Relaxed surfaces of Sr3GeO5 (Pa-3)

Miller indices refer to the conventional cell with roughly a = 10.3 Å. A slab's termination, or an adsorbate's site, needn't be the most stable one. Unless it was free, the lattice is the bulk crystal's, which may come from another functional.

A (111) slab (16 Ge, 80 O and 48 Sr atoms), relaxed in PBEsol with the first 56 atoms held:
144
Lattice="14.5494 0 0 7.2747 12.6002 0 0 0 27.2918" pbc="T T F"
O 9.695 1.397 11.664
O 3.637 3.506 11.664
O 8.492 7.697 11.664
Ge 14.549 8.4 11.916
Sr 12.762 5.188 12.043
Sr 18.225 8.458 12.043
Sr 12.662 11.554 12.043
Sr 7.404 2.105 12.118
Sr 5.396 5.135 12.118
Sr 9.024 5.36 12.118
Ge 3.637 1.869 12.243
Ge 11.112 2.216 12.243
Sr 16.467 5.157 12.18
Sr 10.782 8.361 12.18
Ge 7.074 8.516 12.243
Sr 16.399 11.682 12.18
Sr 14.511 2.008 12.255
Sr 9.033 11.629 12.255
Sr 20.104 11.563 12.255
O 5.146 1.413 13.071
O 10.753 3.75 13.071
O 5.925 7.437 13.071
O 12.052 1.258 13.414
O 2.338 1.534 13.414
O 7.434 9.808 13.414
O 0 0 13.64
O 7.275 4.2 13.646
O 14.549 4.2 13.646
O 10.912 10.5 13.646
O 18.187 10.5 13.646
O 14.549 8.4 13.652
O 12.211 6.866 13.878
O 17.047 7.142 13.878
O 14.39 11.192 13.878
O 8.624 0.963 14.221
O 3.797 4.65 14.221
O 9.403 6.987 14.221
Ge 17.987 6.184 15.049
Sr 14.588 6.392 15.037
Ge 10.912 6.531 15.049
Sr 12.791 9.371 15.037
Sr 16.269 9.437 15.037
Ge 14.75 12.485 15.049
Sr 3.767 0.039 15.112
Sr 12.632 3.243 15.112
Sr 5.425 9.318 15.112
Sr 5.525 3.04 15.174
Sr 16.337 3.212 15.249
Sr 9.154 3.265 15.174
Sr 7.145 6.295 15.174
Sr 9.162 9.446 15.249
Sr 18.149 12.542 15.249
Ge 0 0 15.376
O 6.057 0.703 15.628
O 10.912 4.894 15.628
O 4.855 7.003 15.628
O 5.837 3.582 8.111
O 10.989 2.003 8.216
O 14.683 2.49 8.166
O 19.613 11.247 8.22
O 7.364 8.369 8.253
O 16.174 5.117 8.398
O 16.565 11.239 8.412
O 9.487 11.405 8.378
O 10.981 8.748 8.592
Sr 12.841 0.975 8.836
Sr 7.238 10.508 8.88
O 12.34 11.355 8.918
Ge 14.863 4.044 8.979
Ge 18.15 10.714 9.033
O 13.36 4.989 9.127
Sr 5.508 7.55 9.145
Ge 10.8 10.456 9.083
Sr 1.672 0.958 9.231
Sr 9.298 0.985 9.213
Sr 11.1 3.982 9.157
Sr 9.028 7.303 9.191
O 18.093 8.942 9.221
Sr 5.474 1.095 9.28
Ge 6.937 4.036 9.413
Sr 3.635 4.184 9.366
Sr 12.633 7.273 9.413
Sr 16.423 7.283 9.362
Sr 14.541 10.579 9.356
O 8.62 3.52 9.618
O 6.937 5.709 10.04
O 15.576 3.502 10.549
O 0.064 0.015 10.638
O 7.183 0.008 10.625
O 18.146 6.276 10.634
O 18.232 11.575 10.609
O 5.992 3.158 10.66
O 10.959 6.234 10.704
O 3.544 0.789 10.824
O 10.42 10.327 10.816
O 12.294 2.731 11.008
O 6.057 9.277 10.993
O 13.121 9.121 11.141
O 14.655 6.777 11.175
O 15.908 9.301 11.201
O 14.421 1.656 16.02
O 20.457 11.653 16.029
O 8.79 11.902 16.008
O 11.11 7.81 16.267
O 16.954 5.741 16.428
O 15.637 11.827 16.453
O 10.803 1.979 16.551
O 3.714 2.144 16.623
O 13.767 4.831 16.607
O 7.319 8.302 16.599
O 14.619 8.431 16.674
O 17.984 9.366 16.662
O 5.97 4.755 16.776
O 12.143 11.04 16.776
O 8.373 3.292 17.61
Sr 9.252 0.968 17.95
Sr 5.63 7.32 17.911
Sr 5.322 0.952 17.97
O 15.953 3.418 18.049
Sr 3.657 4.075 17.984
O 9.641 9.817 18.024
Sr 12.831 1.023 18.087
Sr 10.979 4.155 18.082
Sr 16.29 7.452 18.093
Sr 14.451 10.321 18.103
Sr 7.228 10.511 18.11
O 18.193 11.96 18.128
Sr 1.768 0.955 18.158
Ge 6.958 4.229 18.195
Ge 14.428 4.335 18.202
Sr 12.733 7.269 18.337
Ge 18.123 10.185 18.258
Ge 11.196 10.606 18.278
Sr 9.2 7.467 18.376
O 13.113 3.325 18.809
O 7.351 5.814 18.848
O 10.885 6.175 18.939
O 19.614 9.441 18.857
O 10.978 12.238 18.945
O 5.799 3.125 18.956
O 14.752 5.909 18.965
O 16.586 9.695 19.016
O 7.262 12.541 18.97
O 12.4 9.579 19.073

A (221) slab (24 Ge, 120 O and 72 Sr atoms), relaxed in PBEsol with the first 92 atoms held:
216
Lattice="14.5494 0 0 7.2747 21.8242 0 0 0 26.8429" pbc="T T F"
O 8.624 14.016 11.426
Sr 5.487 5.364 11.61
Sr 16.299 5.55 11.635
O 11.122 21.112 11.624
O 0 0 11.707
O 7.275 0 11.707
O 10.912 3.642 11.703
Sr 12.67 5.334 11.696
O 14.709 10.183 11.672
O 3.637 10.912 11.707
O 10.912 10.912 11.707
O 7.115 11.641 11.742
Sr 9.154 16.49 11.717
Sr 12.632 16.452 11.663
O 10.912 18.182 11.71
O 10.702 0.712 11.789
Sr 9.192 5.372 11.75
Sr 5.525 16.274 11.778
Sr 16.337 16.46 11.803
O 13.2 7.808 11.987
O 16.837 19.212 12.161
O 2.42 1.613 12.277
O 7.275 8.893 12.284
Sr 14.679 2.418 12.521
Ge 7.475 13.204 12.517
Sr 18.316 13.369 12.535
Ge 3.838 2.558 12.611
Ge 10.912 2.225 12.706
Sr 7.237 2.362 12.679
Sr 10.874 13.314 12.693
O 9.772 7.744 12.844
Ge 14.549 13.404 12.8
O 4.936 7.478 12.919
O 6.057 14.149 12.851
O 13.41 18.723 12.868
O 3.478 4.261 12.991
O 14.34 15.156 13.038
O 8.574 18.883 13.093
O 16.678 7.688 13.216
O 20.315 18.533 13.192
Sr 8.995 10.268 13.335
Sr 19.936 21.19 13.307
O 7.275 4.85 13.421
O 14.549 4.85 13.421
Sr 5.517 10.204 13.353
Sr 12.7 10.174 13.439
O 10.912 15.762 13.421
O 18.187 15.762 13.421
Sr 9.124 21.35 13.404
Sr 16.437 10.334 13.536
Sr 12.829 21.256 13.508
Sr 16.308 21.319 13.49
O 12.421 2.011 13.627
O 13.25 12.641 13.749
O 16.058 12.991 13.651
O 7.485 16.368 13.805
O 9.613 2.221 13.924
O 11.072 5.439 13.852
O 4.777 1.956 13.999
O 8.414 12.8 13.975
O 15.767 17.375 13.992
Ge 7.275 18.12 14.043
Ge 3.637 7.475 14.137
Sr 10.95 18.21 14.15
Ge 10.712 7.141 14.232
Sr 7.313 7.338 14.164
Sr 14.42 7.282 14.322
Sr 18.057 18.154 14.308
Ge 14.349 18.32 14.326
O 7.275 0.807 14.559
O 12.13 8.086 14.566
O 4.987 12.311 14.682
O 1.35 1.892 14.856
Sr 5.487 15.064 15.04
Sr 5.357 4.328 15.093
Sr 1.879 4.366 15.147
O 3.637 6.057 15.14
O 3.847 8.987 15.053
O 7.275 9.7 15.136
O 14.549 9.7 15.136
O 10.912 13.342 15.133
Sr 12.67 15.034 15.126
Sr 16.299 15.25 15.065
O 14.709 19.883 15.101
O 10.912 20.612 15.136
O 18.187 20.612 15.136
Sr 12.8 4.15 15.208
Sr 9.062 4.335 15.233
O 10.702 10.412 15.219
Sr 9.192 15.072 15.18
O 7.115 21.341 15.171
O 13.2 17.508 15.417
O 13.141 3.238 8.004
O 12.442 15.02 7.997
O 8.779 4.28 8.149
O 17.283 15.254 8.052
O 9.491 13.951 8.382
Sr 16.7 17.429 8.438
Sr 9.09 6.668 8.535
O 14.704 12.158 8.512
Sr 12.431 17.359 8.483
Sr 5.44 6.719 8.621
O 7.156 1.663 8.687
O 5.93 4.347 8.765
O 18.198 12.464 8.813
Sr 14.749 14.326 8.771
Ge 7.452 3.412 8.974
Ge 11.038 14.565 8.995
O 1.385 2.521 9.135
Sr 7.492 15.098 9.109
Sr 3.571 3.765 9.226
Sr 11.1 3.863 9.165
Ge 18.149 14.195 9.183
Ge 14.331 3.368 9.275
O 16.74 20.061 9.504
O 13.058 9.118 9.61
O 12.377 19.648 9.617
O 8.717 9.02 9.655
O 5.285 14.507 9.698
O 14.574 17.18 9.681
O 5.718 8.917 9.766
O 10.87 16.143 9.85
O 9.39 19.915 9.846
O 10.723 6.081 9.947
Sr 13.036 11.511 9.947
O 3.793 5.98 10.013
Sr 5.32 11.391 10.011
Sr 5.53 0.438 10.063
Sr 8.918 0.637 10.052
O 14.689 4.878 10.079
Sr 16.239 11.712 10.129
Sr 9.395 11.948 10.074
Sr 12.708 0.489 10.175
O 7.289 6.694 10.238
O 11.417 13.332 10.205
Sr 1.883 0.456 10.274
O 18.073 17.597 10.296
O 15.76 7.835 10.41
O 7.298 16.988 10.358
O 13.289 2.648 10.592
O 8.116 3.283 10.63
Ge 7.288 8.498 10.588
O 17.087 14.312 10.626
Ge 17.864 19.31 10.711
Ge 10.913 19.595 10.691
Sr 11.061 8.509 10.819
Ge 14.266 8.649 10.812
O 19.423 20.117 10.787
Sr 7.245 19.229 10.95
Sr 14.589 19.345 10.858
O 4.795 2.572 11.064
Sr 3.378 8.39 11.062
O 14.452 13.154 11.075
O 9.557 6.998 15.567
O 7.418 18.563 15.754
Sr 11.051 1.296 15.929
O 6.891 5.874 16.042
O 16.968 11.364 16.024
Sr 14.59 12.217 15.979
O 9.88 17.18 16.031
Ge 14.851 1.012 16.067
Sr 3.5 1.221 16.114
Ge 10.871 11.892 16.143
Sr 7.255 12.101 16.07
Ge 18.475 12.244 16.12
O 19.582 17.375 16.063
O 15.8 6.74 16.192
Ge 7.288 1.14 16.295
O 14.565 14.527 16.386
O 18.222 13.979 16.465
Sr 20.091 19.953 16.521
O 13.28 1.566 16.553
O 7.28 2.911 16.608
O 10.705 3.529 16.721
O 14.645 4.256 16.656
Sr 9.24 19.859 16.704
O 3.834 3.468 16.759
O 13.058 6.516 16.824
Sr 16.488 9.011 16.796
Sr 12.578 9.06 16.789
O 6.948 14.482 16.809
O 16.885 17.07 16.857
Sr 9.014 9.069 17.001
O 5.802 0.585 17.1
O 8.823 0.651 17.08
O 12.337 11.881 17.134
Sr 12.823 19.835 17.086
O 1.492 0.339 17.203
Sr 5.403 9.133 17.169
O 9.469 12.147 17.229
Sr 16.356 19.852 17.206
Ge 14.664 5.885 17.341
O 5.097 11.692 17.379
Sr 7.203 16.688 17.55
Ge 18.505 17.356 17.523
O 11.99 15.806 17.593
Ge 10.623 16.956 17.646
Sr 14.426 16.646 17.656
Ge 7.091 6.094 17.798
Sr 10.832 6.183 17.79
Sr 3.242 6.034 18.002
O 7.241 7.831 18.035
O 3.598 8.244 18.07
O 10.864 8.398 18.062
O 10.875 18.63 18.104
O 14.539 18.891 18.129
O 18.533 19.046 18.059
Sr 9.139 2.973 18.266
Sr 5.426 3.059 18.28
O 8.581 5.197 18.253
Sr 5.106 13.974 18.349
Sr 10.786 13.873 18.396
O 9.404 15.908 18.441
O 5.693 5.31 18.566
O 19.441 16.281 18.571
O 15.433 6.129 18.857
